Relaxed structures: TiPd2Al

Films of TiPd2Al with (110) faces were cut to different thicknesses. Each has the bulk's composition, and bare surfaces. The in-plane lattice was held at the bulk's, and all atoms relaxed.

The (110) surface of TiPd2Al (Fm-3m), 6.6 Å film, relaxed in r2SCAN:
12
Lattice="4.3917 0 0 0 6.2108 0 0 0 17.3693" pbc="T T F"
Ti 2.196 3.105 6.468
Al 2.196 0 6.572
Pd 0 1.54 6.633
Pd 0 4.671 6.633
Ti 0 0 8.685
Pd 2.196 1.653 8.685
Al 0 3.105 8.685
Pd 2.196 4.558 8.685
Pd 0 1.54 10.737
Pd 0 4.671 10.737
Al 2.196 0 10.797
Ti 2.196 3.105 10.901

The (110) surface of TiPd2Al (Fm-3m), 6.6 Å film, relaxed in PBEsol:
12
Lattice="4.3695 0 0 0 6.1794 0 0 0 17.3693" pbc="T T F"
Ti 2.185 3.09 6.481
Al 2.185 0 6.574
Pd 0 1.533 6.64
Pd 0 4.646 6.64
Ti 0 0 8.685
Pd 2.185 1.642 8.685
Al 0 3.09 8.685
Pd 2.185 4.537 8.685
Pd 0 1.533 10.729
Pd 0 4.646 10.729
Al 2.185 0 10.795
Ti 2.185 3.09 10.889

The (110) surface of TiPd2Al (Fm-3m), 10.9 Å film, relaxed in r2SCAN:
20
Lattice="4.3917 0 0 0 6.2108 0 0 0 21.7386" pbc="T T F"
Al 2.196 0 6.535
Ti 2.196 3.105 6.455
Pd 0 1.538 6.608
Pd 0 4.673 6.608
Ti 0 0 8.666
Pd 2.196 1.618 8.66
Al 0 3.105 8.665
Pd 2.196 4.592 8.66
Al 2.196 0 10.869
Pd 0 1.532 10.869
Ti 2.196 3.105 10.869
Pd 0 4.679 10.869
Ti 0 0 13.073
Pd 2.196 1.618 13.078
Al 0 3.105 13.074
Pd 2.196 4.592 13.078
Pd 0 1.538 15.131
Pd 0 4.673 15.131
Al 2.196 0 15.203
Ti 2.196 3.105 15.284

The (110) surface of TiPd2Al (Fm-3m), 10.9 Å film, relaxed in PBEsol:
20
Lattice="4.3695 0 0 0 6.1794 0 0 0 21.7386" pbc="T T F"
Al 2.185 0 6.548
Ti 2.185 3.09 6.475
Pd 0 1.533 6.629
Pd 0 4.646 6.629
Ti 0 0 8.677
Pd 2.185 1.609 8.668
Al 0 3.09 8.686
Pd 2.185 4.571 8.668
Al 2.185 0 10.869
Pd 0 1.52 10.869
Ti 2.185 3.09 10.869
Pd 0 4.659 10.869
Ti 0 0 13.062
Pd 2.185 1.609 13.07
Al 0 3.09 13.052
Pd 2.185 4.571 13.07
Pd 0 1.533 15.109
Pd 0 4.646 15.109
Al 2.185 0 15.191
Ti 2.185 3.09 15.263

The (110) surface of TiPd2Al (Fm-3m), 15.3 Å film, relaxed in r2SCAN:
28
Lattice="4.3917 0 0 0 6.2108 0 0 0 26.1079" pbc="T T F"
Ti 2.196 3.105 6.444
Al 2.196 0 6.526
Pd 0 1.546 6.595
Pd 0 4.665 6.595
Ti 0 0 8.639
Pd 2.196 1.618 8.655
Al 0 3.105 8.652
Pd 2.196 4.592 8.655
Pd 0 1.521 10.835
Pd 0 4.69 10.835
Al 2.196 0 10.852
Ti 2.196 3.105 10.858
Ti 0 0 13.054
Pd 2.196 1.58 13.054
Al 0 3.105 13.054
Pd 2.196 4.63 13.054
Al 2.196 0 15.256
Pd 0 1.521 15.272
Ti 2.196 3.105 15.25
Pd 0 4.69 15.272
Ti 0 0 17.469
Pd 2.196 1.618 17.453
Al 0 3.105 17.455
Pd 2.196 4.592 17.453
Pd 0 1.546 19.513
Pd 0 4.665 19.513
Al 2.196 0 19.582
Ti 2.196 3.105 19.664

The (110) surface of TiPd2Al (Fm-3m), 15.3 Å film, relaxed in PBEsol:
28
Lattice="4.3695 0 0 0 6.1794 0 0 0 26.1079" pbc="T T F"
Al 2.185 0 6.549
Ti 2.185 3.09 6.477
Pd 0 1.54 6.628
Pd 0 4.639 6.628
Ti 0 0 8.663
Pd 2.185 1.608 8.674
Al 0 3.09 8.684
Pd 2.185 4.572 8.674
Pd 0 1.512 10.85
Pd 0 4.668 10.85
Al 2.185 0 10.864
Ti 2.185 3.09 10.868
Ti 0 0 13.054
Pd 2.185 1.573 13.054
Al 0 3.09 13.054
Pd 2.185 4.606 13.054
Al 2.185 0 15.244
Ti 2.185 3.09 15.24
Pd 0 1.512 15.258
Pd 0 4.668 15.258
Ti 0 0 17.445
Pd 2.185 1.608 17.434
Al 0 3.09 17.423
Pd 2.185 4.572 17.434
Pd 0 1.54 19.48
Pd 0 4.639 19.48
Al 2.185 0 19.558
Ti 2.185 3.09 19.631

The (110) surface of TiPd2Al (Fm-3m), 19.7 Å film, relaxed in r2SCAN:
36
Lattice="4.3917 0 0 0 6.2108 0 0 0 30.4772" pbc="T T F"
Ti 2.196 3.105 6.425
Al 2.196 0 6.505
Pd 0 1.543 6.577
Pd 0 4.668 6.577
Ti 0 0 8.627
Pd 2.196 1.617 8.635
Al 0 3.105 8.634
Pd 2.196 4.594 8.635
Al 2.196 0 10.835
Pd 0 1.528 10.825
Ti 2.196 3.105 10.842
Pd 0 4.683 10.825
Ti 0 0 13.032
Al 0 3.105 13.036
Pd 2.196 1.576 13.052
Pd 2.196 4.635 13.052
Al 2.196 0 15.239
Pd 0 1.525 15.239
Ti 2.196 3.105 15.239
Pd 0 4.686 15.239
Ti 0 0 17.446
Pd 2.196 1.576 17.425
Al 0 3.105 17.441
Pd 2.196 4.635 17.425
Al 2.196 0 19.642
Ti 2.196 3.105 19.635
Pd 0 1.528 19.653
Pd 0 4.683 19.653
Pd 2.196 1.617 21.842
Al 0 3.105 21.843
Pd 2.196 4.594 21.842
Ti 0 0 21.851
Pd 0 1.543 23.9
Pd 0 4.668 23.9
Al 2.196 0 23.972
Ti 2.196 3.105 24.053

The (110) surface of TiPd2Al (Fm-3m), 19.7 Å film, relaxed in PBEsol:
36
Lattice="4.3695 0 0 0 6.1794 0 0 0 30.4772" pbc="T T F"
Al 2.185 0 6.542
Ti 2.185 3.09 6.469
Pd 0 1.537 6.622
Pd 0 4.642 6.622
Ti 0 0 8.662
Pd 2.185 1.606 8.668
Al 0 3.09 8.677
Pd 2.185 4.573 8.668
Pd 0 1.519 10.849
Pd 0 4.66 10.849
Al 2.185 0 10.859
Ti 2.185 3.09 10.865
Ti 0 0 13.046
Al 0 3.09 13.046
Pd 2.185 1.567 13.063
Pd 2.185 4.612 13.063
Al 2.185 0 15.239
Pd 0 1.521 15.239
Ti 2.185 3.09 15.239
Pd 0 4.659 15.239
Ti 0 0 17.432
Pd 2.185 1.567 17.414
Al 0 3.09 17.432
Pd 2.185 4.612 17.414
Al 2.185 0 19.618
Pd 0 1.519 19.628
Ti 2.185 3.09 19.613
Pd 0 4.66 19.628
Ti 0 0 21.816
Pd 2.185 1.606 21.81
Al 0 3.09 21.8
Pd 2.185 4.573 21.81
Al 2.185 0 23.936
Pd 0 1.537 23.855
Pd 0 4.642 23.855
Ti 2.185 3.09 24.008
